Relaxed crystal structures

K2SrNb2O7 (I4/mmm), relaxed in HSE06:
{"group": "I4/mmm", "cell": {"a": 3.979, "c": 21.739}, "sites": [["K", "4e", 0, 0, 0.192], ["Sr", "2a", 0, 0, 0], ["Nb", "4e", 0, 0, 0.4036], ["O", "2b", 0, 0, 0.5], ["O", "4e", 0, 0, 0.3194], ["O", "8g", 0, 0.5, 0.0878]]}

Li2SrTa2O7 (I4/mmm), relaxed in HSE06:
{"group": "I4/mmm", "cell": {"a": 3.938, "c": 18.338}, "sites": [["Li", "4d", 0, 0.5, 0.25], ["Sr", "2a", 0, 0, 0], ["Ta", "4e", 0, 0, 0.3858], ["O", "2b", 0, 0, 0.5], ["O", "4e", 0, 0, 0.2838], ["O", "8g", 0, 0.5, 0.1035]]}

Na2CaTa2O7 (I4/mmm), relaxed in HSE06:
{"group": "I4/mmm", "cell": {"a": 3.925, "c": 20.446}, "sites": [["Na", "4e", 0, 0, 0.1981], ["Ca", "2a", 0, 0, 0], ["Ta", "4e", 0, 0, 0.3985], ["O", "2b", 0, 0, 0.5], ["O", "4e", 0, 0, 0.3082], ["O", "8g", 0, 0.5, 0.0905]]}

K2MgTa2O7 (R-3m), relaxed in HSE06:
{"group": "R-3m", "cell": {"a": 5.898, "c": 23.309}, "sites": [["K", "6c", 0, 0, 0.2779], ["Mg", "3a", 0, 0, 0], ["Ta", "6c", 0, 0, 0.4172], ["O", "3b", 0, 0, 0.5], ["O", "18h", 0.1694, 0.3388, 0.0535]]}

Li2SrNb2O7 (I4/mmm), relaxed in HSE06:
{"group": "I4/mmm", "cell": {"a": 3.938, "c": 18.165}, "sites": [["Li", "4d", 0, 0.5, 0.25], ["Sr", "2a", 0, 0, 0], ["Nb", "4e", 0, 0, 0.3849], ["O", "2b", 0, 0, 0.5], ["O", "4e", 0, 0, 0.2827], ["O", "8g", 0, 0.5, 0.1047]]}

Cs2CaTa2O7 (R-3m), relaxed in HSE06:
{"group": "R-3m", "cell": {"a": 6.412, "c": 23.369}, "sites": [["Cs", "6c", 0, 0, 0.2605], ["Ca", "3a", 0, 0, 0], ["Ta", "6c", 0, 0, 0.4175], ["O", "3b", 0, 0, 0.5], ["O", "18h", 0.1796, 0.3592, 0.0569]]}

Li2CaTa2O7 (I4/mmm), relaxed in HSE06:
{"group": "I4/mmm", "cell": {"a": 3.915, "c": 18.324}, "sites": [["Li", "4d", 0, 0.5, 0.25], ["Ca", "2a", 0, 0, 0], ["Ta", "4e", 0, 0, 0.3879], ["O", "2b", 0, 0, 0.5], ["O", "4e", 0, 0, 0.2853], ["O", "8g", 0, 0.5, 0.0998]]}

Na2CaTa2O7 (I4/mmm), relaxed in r2SCAN:
{"group": "I4/mmm", "cell": {"a": 3.926, "c": 20.405}, "sites": [["Na", "4e", 0, 0, 0.1972], ["Ca", "2a", 0, 0, 0], ["Ta", "4e", 0, 0, 0.3981], ["O", "2b", 0, 0, 0.5], ["O", "4e", 0, 0, 0.3074], ["O", "8g", 0, 0.5, 0.0908]]}
